Relaxed surfaces of ScSe (Fm-3m)

Miller indices refer to the conventional cell with roughly a = 5.4 Å. A slab's termination, or an adsorbate's site, needn't be the most stable one. Unless it was free, the lattice is the bulk crystal's, which may come from another functional.

A (100) slab (3 Sc and 3 Se atoms), relaxed in RPBE:
6
Lattice="3.9118 0 0 0 3.9118 0 0 0 20.4321" pbc="T T F"
Se 1.956 1.956 7.238
Sc 0 0 7.666
Se 0 0 10.216
Sc 1.956 1.956 10.216
Sc 0 0 12.766
Se 1.956 1.956 13.194

A (100) slab with O added as an adsorbate (1 O, 6 Sc and 6 Se atoms), relaxed in RPBE with the first 8 atoms held:
13
Lattice="3.9118 3.9118 0 -3.9118 3.9118 0 0 0 20.4321" pbc="T T F"
Se -1.956 1.956 5.988
Se 1.956 1.956 5.988
Sc 0 0 6.416
Sc 0 3.912 6.416
Se 0 0 8.966
Sc -1.956 1.956 8.966
Sc 1.956 1.956 8.966
Se 0 3.912 8.966
Se -1.634 5.868 11.669
Se 1.633 5.868 11.668
Sc -0.001 0.494 12.232
Sc -0.001 3.417 12.232
O -0.002 1.956 13.487

A (100) slab with O added as an adsorbate (1 O, 6 Sc and 6 Se atoms), relaxed in RPBE with the first 8 atoms held:
13
Lattice="3.9118 3.9118 0 -3.9118 3.9118 0 0 0 20.4321" pbc="T T F"
Se -1.956 1.956 5.988
Se 1.956 1.956 5.988
Sc 0 0 6.416
Sc 0 3.912 6.416
Se 0 0 8.966
Sc -1.956 1.956 8.966
Sc 1.956 1.956 8.966
Se 0 3.912 8.966
Sc -0.001 3.91 11.556
Se -1.956 1.956 11.747
Se 1.96 1.96 11.746
Sc 0.008 0.008 12.694
O 0.056 0.056 14.372

A (100) slab (6 Sc and 6 Se atoms), relaxed in RPBE with the first 8 atoms held:
12
Lattice="3.9118 3.9118 0 -3.9118 3.9118 0 0 0 20.4321" pbc="T T F"
Se -1.956 1.956 5.988
Se 1.956 1.956 5.988
Sc 0 0 6.416
Sc 0 3.912 6.416
Se 0 0 8.966
Sc -1.956 1.956 8.966
Sc 1.956 1.956 8.966
Se 0 3.912 8.966
Sc -0.001 3.912 11.522
Sc 3.91 3.912 11.522
Se -1.956 1.956 11.926
Se 1.955 1.956 11.928
